Relaxed structures from a DFT study of V on Si's site at the 90° Shockley partial in Si (Fd-3m)

They can include metastable forms and reference structures, such as a clean host or a free molecule. Learned potentials proposed many of the starting structures, and made any amorphous part.

The defect in the dipole's cell (Si575V, net moment 1 μB), relaxed in r2SCAN:
576
Lattice="18.8602 -18.9094 0.0129 21.0645 18.9094 -0.0214 0 0 15.3992" pbc="T T T"
Si 19.632 -16.152 0.013
Si 21.82 -15.346 0.016
Si 21.733 -12.988 0.011
Si 17.267 -12.224 0.009
Si 23.919 -12.156 0.011
Si 10.542 -9.875 0.01
Si 17.25 -9.854 0.009
Si 23.902 -9.812 0.009
Si 19.48 -9.061 0.009
Si 19.522 -6.698 0.01
Si 26.143 -6.682 0.004
Si 8.259 -5.884 0.007
Si 15.07 -5.903 0.004
Si 21.753 -5.902 0.009
Si 28.357 -5.909 0.028
Si 34.842 -3.69 0.021
Si 28.427 -3.557 0.035
Si 15.172 -3.536 0.004
Si 21.868 -3.543 0.009
Si 3.68 -2.756 0.017
Si 17.447 -2.761 0.006
Si 24.105 -2.746 0.003
Si 17.744 -0.411 0.014
Si 1.077 0.395 0.025
Si 19.985 0.392 -0.003
Si 33.936 2.64 0.005
Si 20.256 2.742 0.007
Si 7.334 2.792 0
Si 13.74 2.893 0.017
Si 29.29 3.429 0.028
Si 22.503 3.542 0.006
Si 15.949 3.602 0.008
Si 29.337 5.829 0.016
Si 16.01 5.937 0.011
Si 22.61 5.901 0.003
Si 31.583 6.627 0.004
Si 18.223 6.7 0.004
Si 24.852 6.683 0.005
Si 18.249 9.044 0.008
Si 24.887 9.049 0.001
Si 11.64 9.065 -0.007
Si 13.846 9.825 0.028
Si 20.454 9.843 -0.001
Si 27.121 9.835 0.01
Si 20.424 12.198 -0.003
Si 27.101 12.21 -0.002
Si 16.035 12.896 0.003
Si 22.631 12.994 -0.007
Si 22.538 15.352 -0.01
Si 18.113 16.128 -0.014
Si 3.344 -0.397 0.077
Si 7.628 0.429 0.069
Si 13.826 12.158 0.063
Si 30.638 -2.798 0.163
Si 13.349 0.61 0.264
Si 31.226 -0.551 0.698
Si 11.134 0.616 1.255
Si 11.723 -3.427 1.804
Si 33.367 -0.651 1.753
Si 10.572 2.867 1.759
Si 16.291 -16.163 1.925
Si 18.498 -15.354 1.93
Si 18.408 -12.997 1.932
Si 25.019 -12.956 1.922
Si 13.883 -12.269 1.933
Si 20.618 -12.202 1.932
Si 13.888 -9.873 1.925
Si 20.594 -9.845 1.931
Si 27.186 -9.814 1.909
Si 16.128 -9.07 1.936
Si 29.403 -9.09 1.929
Si 9.427 -9.047 1.938
Si 22.804 -9.041 1.934
Si 29.404 -6.77 1.938
Si 16.169 -6.692 1.939
Si 22.84 -6.69 1.933
Si 9.435 -6.64 1.926
Si 18.417 -5.912 1.937
Si 25.057 -5.904 1.929
Si 11.688 -5.828 1.866
Si 25.157 -3.552 1.931
Si 4.834 -3.531 1.945
Si 18.527 -3.547 1.94
Si 20.781 -2.755 1.931
Si 14.061 -2.705 1.908
Si 21.055 -0.403 1.916
Si 27.631 -0.422 1.895
Si 23.327 0.389 1.869
Si 37.679 0.387 1.896
Si 23.61 2.74 1.92
Si 4.069 2.763 1.93
Si 16.962 2.752 1.938
Si 32.699 3.364 1.936
Si 19.189 3.538 1.934
Si 25.896 3.498 1.92
Si 6.22 3.611 1.903
Si 12.706 3.729 1.922
Si 32.708 5.785 1.919
Si 19.293 5.893 1.93
Si 25.974 5.873 1.921
Si 12.729 6.037 1.932
Si 14.944 6.736 1.937
Si 21.516 6.694 1.928
Si 8.337 6.772 1.862
Si 28.26 9.033 1.931
Si 14.95 9.064 1.95
Si 21.553 9.053 1.926
Si 17.155 9.826 1.936
Si 23.776 9.848 1.923
Si 17.127 12.164 1.942
Si 23.755 12.212 1.921
Si 19.31 12.984 1.922
Si 25.977 13.013 1.922
Si 19.215 15.337 1.916
Si 21.398 16.141 1.913
Si 21.063 18.497 1.912
Si 31.594 -6.002 2.024
Si 33.769 -2.938 1.954
Si 27.375 -2.779 1.96
Si 7.058 -2.705 1.953
Si 14.532 -0.376 2.01
Si 4.476 0.416 1.996
Si 16.751 0.397 1.963
Si 30.356 2.634 2.017
Si 28.234 6.633 1.955
Si 31.58 -3.675 2.097
Si 6.79 -0.338 2.104
Si 29.833 0.326 2.346
Si 11.235 -0.343 3.462
Si 34.283 0.327 3.721
Si 9.462 3.686 3.694
Si 26.088 -9.065 3.841
Si 12.774 -9.037 3.842
Si 12.794 -6.636 3.821
Si 10.662 -2.65 3.752
Si 24.306 -0.403 3.83
Si 36.58 -0.426 3.796
Si 1.089 0.402 3.835
Si 26.526 0.37 3.787
Si 33.978 2.691 3.828
Si 13.679 2.781 3.828
Si 22.516 3.538 3.846
Si 36.198 3.525 3.829
Si 22.622 5.902 3.847
Si 9.444 6.011 3.765
Si 24.865 6.688 3.843
Si 24.905 9.063 3.842
Si 20.442 9.835 3.85
Si 27.145 9.865 3.848
Si 20.415 12.191 3.846
Si 27.145 12.257 3.841
Si 22.619 12.986 3.842
Si 22.521 15.343 3.838
Si 18.115 16.136 3.844
Si 19.629 -16.149 3.858
Si 21.818 -15.343 3.863
Si 15.057 -13.018 3.853
Si 21.726 -12.992 3.858
Si 17.281 -12.218 3.857
Si 23.919 -12.193 3.856
Si 10.545 -9.875 3.858
Si 17.26 -9.853 3.856
Si 23.888 -9.849 3.856
Si 19.486 -9.062 3.857
Si 19.526 -6.702 3.857
Si 26.098 -6.737 3.854
Si 28.313 -6.032 3.861
Si 15.057 -5.874 3.862
Si 21.751 -5.905 3.857
Si 8.323 -5.804 3.859
Si 28.34 -3.724 3.872
Si 34.833 -3.639 3.9
Si 15.134 -3.497 3.869
Si 21.86 -3.55 3.854
Si 8.313 -3.388 3.851
Si 3.655 -2.761 3.859
Si 24.088 -2.757 3.852
Si 17.429 -2.747 3.867
Si 3.326 -0.403 3.861
Si 17.729 -0.398 3.924
Si 13.432 0.423 3.902
Si 20.003 0.389 3.876
Si 20.268 2.741 3.855
Si 26.975 2.702 3.875
Si 7.289 2.895 3.855
Si 15.895 3.55 3.858
Si 29.344 5.825 3.907
Si 15.986 5.903 3.861
Si 31.599 6.629 3.851
Si 18.204 6.675 3.854
Si 11.637 6.775 3.854
Si 18.238 9.023 3.855
Si 11.635 9.096 3.862
Si 13.853 9.819 3.881
Si 13.839 12.143 3.916
Si 16.027 12.934 3.873
Si 30.475 -2.863 4.04
Si 29.308 3.428 3.964
Si 7.701 0.605 4.12
Si 29.909 -0.616 4.558
Si 9.905 0.608 5.122
Si 27.699 -0.607 5.545
Si 10.439 2.853 5.627
Si 11.714 -3.436 5.737
Si 33.417 -0.44 5.737
Si 37.71 0.393 5.705
Si 8.351 6.751 5.715
Si 21.11 18.508 5.743
Si 16.293 -16.16 5.78
Si 18.499 -15.358 5.787
Si 18.407 -12.999 5.786
Si 25.016 -12.942 5.795
Si 13.935 -12.21 5.778
Si 20.616 -12.208 5.787
Si 20.586 -9.852 5.786
Si 13.914 -9.834 5.767
Si 27.192 -9.824 5.763
Si 16.15 -9.05 5.779
Si 22.795 -9.058 5.781
Si 29.398 -9.06 5.799
Si 9.427 -9.049 5.784
Si 16.185 -6.683 5.777
Si 22.822 -6.712 5.785
Si 29.399 -6.737 5.81
Si 9.435 -6.647 5.781
Si 18.431 -5.907 5.782
Si 25.033 -5.939 5.781
Si 11.683 -5.834 5.76
Si 25.099 -3.604 5.785
Si 4.819 -3.544 5.773
Si 18.542 -3.548 5.781
Si 27.309 -2.892 5.78
Si 20.794 -2.753 5.783
Si 33.71 -2.805 5.791
Si 7.03 -2.706 5.767
Si 14.023 -2.699 5.818
Si 21.077 -0.404 5.795
Si 4.312 0.409 5.815
Si 16.595 0.401 5.848
Si 23.317 0.401 5.781
Si 16.948 2.745 5.784
Si 4.068 2.774 5.778
Si 23.594 2.752 5.779
Si 19.182 3.529 5.775
Si 25.865 3.53 5.776
Si 32.85 3.503 5.782
Si 6.226 3.632 5.798
Si 12.653 3.584 5.755
Si 12.696 5.93 5.765
Si 19.291 5.886 5.776
Si 25.964 5.897 5.775
Si 32.779 5.877 5.77
Si 14.909 6.695 5.787
Si 21.514 6.686 5.77
Si 28.218 6.674 5.797
Si 14.932 9.036 5.804
Si 21.552 9.046 5.77
Si 28.252 9.058 5.778
Si 17.145 9.8 5.779
Si 23.775 9.838 5.766
Si 17.128 12.139 5.778
Si 23.75 12.202 5.763
Si 19.309 12.98 5.771
Si 25.969 13.003 5.761
Si 19.225 15.337 5.767
Si 21.409 16.145 5.765
Si 31.604 -5.997 5.853
Si 31.581 -3.674 5.917
Si 6.523 -0.372 5.878
Si 14.27 -0.337 5.948
Si 30.626 2.68 5.87
Si 31.235 0.375 6.195
Si 9.811 -0.372 7.307
Si 10.411 -2.681 7.594
Si 26.797 0.338 7.567
Si 34.525 0.366 7.613
Si 9.458 3.679 7.587
Si 9.436 6.003 7.643
Si 19.633 -16.15 7.715
Si 21.821 -15.346 7.717
Si 15.066 -13.001 7.71
Si 21.733 -12.989 7.713
Si 17.287 -12.204 7.713
Si 23.918 -12.158 7.713
Si 10.547 -9.866 7.712
Si 17.262 -9.839 7.711
Si 23.899 -9.815 7.71
Si 12.784 -9.054 7.694
Si 19.488 -9.052 7.712
Si 26.107 -9.031 7.689
Si 12.817 -6.669 7.672
Si 19.526 -6.691 7.713
Si 26.135 -6.69 7.707
Si 8.26 -5.882 7.705
Si 15.074 -5.899 7.704
Si 21.755 -5.9 7.712
Si 28.347 -5.921 7.732
Si 28.398 -3.574 7.744
Si 34.819 -3.649 7.682
Si 8.187 -3.508 7.695
Si 15.175 -3.532 7.705
Si 21.867 -3.541 7.714
Si 3.684 -2.754 7.716
Si 17.451 -2.759 7.707
Si 24.104 -2.748 7.711
Si 17.749 -0.41 7.717
Si 24.472 -0.406 7.653
Si 36.732 -0.419 7.656
Si 1.087 0.397 7.727
Si 19.991 0.391 7.703
Si 20.252 2.741 7.704
Si 27.016 2.701 7.66
Si 34.007 2.699 7.712
Si 7.332 2.793 7.699
Si 13.738 2.892 7.716
Si 29.322 3.445 7.717
Si 22.495 3.543 7.698
Si 36.216 3.543 7.698
Si 15.948 3.601 7.707
Si 29.352 5.841 7.704
Si 16.01 5.936 7.71
Si 22.607 5.902 7.699
Si 31.603 6.641 7.693
Si 11.64 6.745 7.686
Si 18.224 6.695 7.701
Si 24.847 6.687 7.695
Si 18.252 9.037 7.701
Si 11.64 9.069 7.697
Si 24.885 9.053 7.695
Si 13.846 9.83 7.731
Si 20.455 9.842 7.696
Si 27.116 9.85 7.695
Si 20.427 12.198 7.693
Si 27.099 12.22 7.69
Si 16.027 12.926 7.688
Si 22.633 12.994 7.691
Si 22.543 15.353 7.689
Si 18.111 16.126 7.686
Si 3.351 -0.396 7.778
Si 7.626 0.43 7.768
Si 13.826 12.165 7.769
Si 30.611 -2.841 7.884
Si 13.349 0.609 7.963
Si 31.143 -0.591 8.39
Si 11.133 0.615 8.954
Si 33.356 -0.631 9.364
Si 11.723 -3.425 9.504
Si 10.572 2.867 9.458
Si 16.312 -16.157 9.636
Si 18.513 -15.348 9.641
Si 18.414 -12.992 9.637
Si 25.021 -12.954 9.623
Si 13.888 -12.26 9.632
Si 20.623 -12.197 9.637
Si 13.89 -9.867 9.626
Si 20.598 -9.841 9.634
Si 27.188 -9.809 9.611
Si 16.131 -9.066 9.638
Si 29.404 -9.081 9.634
Si 9.427 -9.041 9.636
Si 22.807 -9.037 9.637
Si 29.407 -6.758 9.646
Si 16.171 -6.689 9.641
Si 22.845 -6.686 9.637
Si 9.436 -6.636 9.626
Si 18.419 -5.909 9.639
Si 25.062 -5.897 9.633
Si 11.689 -5.825 9.566
Si 4.835 -3.531 9.646
Si 18.529 -3.544 9.644
Si 25.165 -3.545 9.639
Si 33.759 -2.921 9.623
Si 20.784 -2.752 9.637
Si 14.061 -2.704 9.608
Si 21.068 -0.402 9.624
Si 27.659 -0.413 9.613
Si 23.346 0.389 9.582
Si 37.713 0.394 9.605
Si 23.601 2.743 9.608
Si 4.07 2.764 9.632
Si 16.962 2.752 9.637
Si 32.715 3.377 9.625
Si 19.189 3.538 9.633
Si 25.879 3.506 9.589
Si 6.222 3.612 9.604
Si 12.706 3.728 9.621
Si 32.714 5.793 9.616
Si 19.294 5.892 9.629
Si 25.969 5.882 9.608
Si 12.729 6.036 9.632
Si 14.944 6.735 9.636
Si 21.515 6.694 9.625
Si 28.219 6.677 9.616
Si 8.339 6.776 9.564
Si 14.951 9.062 9.647
Si 21.553 9.053 9.624
Si 28.251 9.062 9.614
Si 17.158 9.822 9.623
Si 23.776 9.848 9.621
Si 17.131 12.158 9.614
Si 23.756 12.212 9.619
Si 19.315 12.978 9.618
Si 25.978 13.013 9.621
Si 19.222 15.329 9.607
Si 21.404 16.139 9.611
Si 21.085 18.498 9.621
Si 31.597 -5.989 9.733
Si 27.383 -2.766 9.675
Si 7.059 -2.704 9.653
Si 14.532 -0.375 9.71
Si 4.479 0.417 9.699
Si 16.751 0.397 9.663
Si 30.362 2.658 9.694
Si 31.574 -3.658 9.834
Si 6.792 -0.338 9.805
Si 29.852 0.354 10.09
Si 11.233 -0.342 11.162
Si 34.251 0.279 11.385
Si 9.463 3.685 11.394
Si 12.77 -9.038 11.542
Si 26.102 -9.041 11.543
Si 12.793 -6.636 11.523
Si 34.856 -3.68 11.542
Si 10.661 -2.65 11.452
Si 24.347 -0.398 11.543
Si 36.575 -0.438 11.473
Si 1.1 0.404 11.543
Si 26.583 0.374 11.519
Si 26.932 2.724 11.546
Si 33.959 2.653 11.523
Si 13.68 2.781 11.528
Si 22.516 3.539 11.542
Si 29.21 3.54 11.545
Si 36.184 3.509 11.529
Si 22.621 5.903 11.545
Si 9.445 6.01 11.465
Si 31.585 6.627 11.54
Si 24.864 6.69 11.537
Si 18.238 9.026 11.55
Si 24.904 9.064 11.541
Si 20.444 9.832 11.549
Si 27.143 9.867 11.547
Si 20.416 12.188 11.545
Si 27.144 12.258 11.542
Si 16.037 12.902 11.547
Si 22.621 12.983 11.543
Si 22.522 15.339 11.537
Si 18.124 16.128 11.532
Si 19.64 -16.147 11.565
Si 21.827 -15.338 11.568
Si 15.044 -13.032 11.553
Si 21.733 -12.986 11.561
Si 17.271 -12.225 11.56
Si 23.927 -12.182 11.558
Si 10.543 -9.875 11.56
Si 17.256 -9.859 11.557
Si 23.901 -9.834 11.557
Si 19.484 -9.064 11.559
Si 19.527 -6.703 11.559
Si 26.126 -6.704 11.557
Si 28.343 -5.973 11.566
Si 15.055 -5.876 11.563
Si 21.754 -5.902 11.56
Si 8.322 -5.804 11.56
Si 28.412 -3.646 11.584
Si 15.132 -3.497 11.57
Si 21.868 -3.546 11.558
Si 8.312 -3.388 11.552
Si 3.656 -2.764 11.561
Si 17.427 -2.747 11.568
Si 24.098 -2.749 11.558
Si 3.333 -0.404 11.567
Si 17.729 -0.397 11.623
Si 13.431 0.423 11.601
Si 20.003 0.391 11.576
Si 20.268 2.743 11.555
Si 7.29 2.894 11.555
Si 15.897 3.55 11.558
Si 15.988 5.902 11.56
Si 29.309 5.901 11.564
Si 18.205 6.678 11.552
Si 11.638 6.773 11.553
Si 11.636 9.094 11.561
Si 13.854 9.814 11.58
Si 13.84 12.137 11.614
Si 30.53 -2.702 11.763
Si 7.702 0.605 11.821
Si 30.196 -0.339 12.405
Si 9.905 0.608 12.822
Si 27.855 -0.531 13.268
Si 10.44 2.852 13.327
Si 11.712 -3.437 13.437
Si 33.431 -0.689 13.357
Si 37.692 0.383 13.39
Si 30.348 2.688 13.41
Si 32.746 3.406 13.45
Si 8.352 6.752 13.414
Si 21.1 18.504 13.439
Si 16.286 -16.171 13.473
Si 18.495 -15.361 13.488
Si 18.405 -13.002 13.486
Si 25.018 -12.941 13.495
Si 13.891 -12.26 13.475
Si 20.616 -12.205 13.486
Si 13.89 -9.867 13.465
Si 20.591 -9.848 13.485
Si 27.193 -9.823 13.461
Si 9.423 -9.05 13.485
Si 16.132 -9.072 13.478
Si 29.397 -9.062 13.496
Si 22.802 -9.047 13.48
Si 16.175 -6.698 13.477
Si 22.839 -6.697 13.484
Si 29.399 -6.739 13.507
Si 9.433 -6.648 13.482
Si 31.599 -6.001 13.549
Si 18.422 -5.916 13.481
Si 25.054 -5.91 13.48
Si 11.681 -5.835 13.461
Si 18.537 -3.554 13.48
Si 25.145 -3.567 13.484
Si 4.819 -3.549 13.477
Si 33.766 -2.976 13.478
Si 20.79 -2.756 13.482
Si 27.361 -2.817 13.48
Si 7.028 -2.708 13.468
Si 14.021 -2.699 13.518
Si 21.076 -0.406 13.492
Si 4.316 0.409 13.519
Si 16.592 0.403 13.547
Si 23.318 0.4 13.477
Si 16.95 2.746 13.485
Si 4.073 2.774 13.48
Si 23.59 2.752 13.479
Si 19.186 3.532 13.477
Si 25.856 3.537 13.476
Si 6.23 3.633 13.499
Si 12.654 3.583 13.455
Si 32.713 5.818 13.475
Si 12.698 5.928 13.464
Si 19.292 5.89 13.477
Si 25.956 5.901 13.475
Si 14.911 6.693 13.486
Si 21.517 6.685 13.472
Si 28.209 6.676 13.501
Si 14.934 9.033 13.502
Si 21.553 9.046 13.472
Si 28.248 9.059 13.483
Si 17.147 9.798 13.478
Si 23.776 9.835 13.469
Si 17.13 12.136 13.474
Si 23.75 12.2 13.465
Si 19.31 12.976 13.47
Si 25.97 12.997 13.466
Si 19.222 15.332 13.464
Si 21.406 16.142 13.463
Si 31.576 -3.677 13.6
Si 6.525 -0.373 13.581
Si 14.268 -0.337 13.647
V 31.744 0.857 14.063
Si 9.813 -0.373 15.008
Si 26.795 0.339 15.248
Si 10.41 -2.682 15.294
Si 24.47 -0.405 15.348
Si 36.69 -0.419 15.331
Si 34.431 0.285 15.304
Si 9.459 3.678 15.286
Si 9.436 6.001 15.341
Si 15.037 -13.032 15.404
Si 12.778 -9.064 15.393
Si 26.11 -9.025 15.386
Si 12.814 -6.675 15.371
Si 8.187 -3.509 15.395
Si 26.99 2.7 15.37
Si 36.172 3.504 15.378
Si 11.641 6.742 15.383
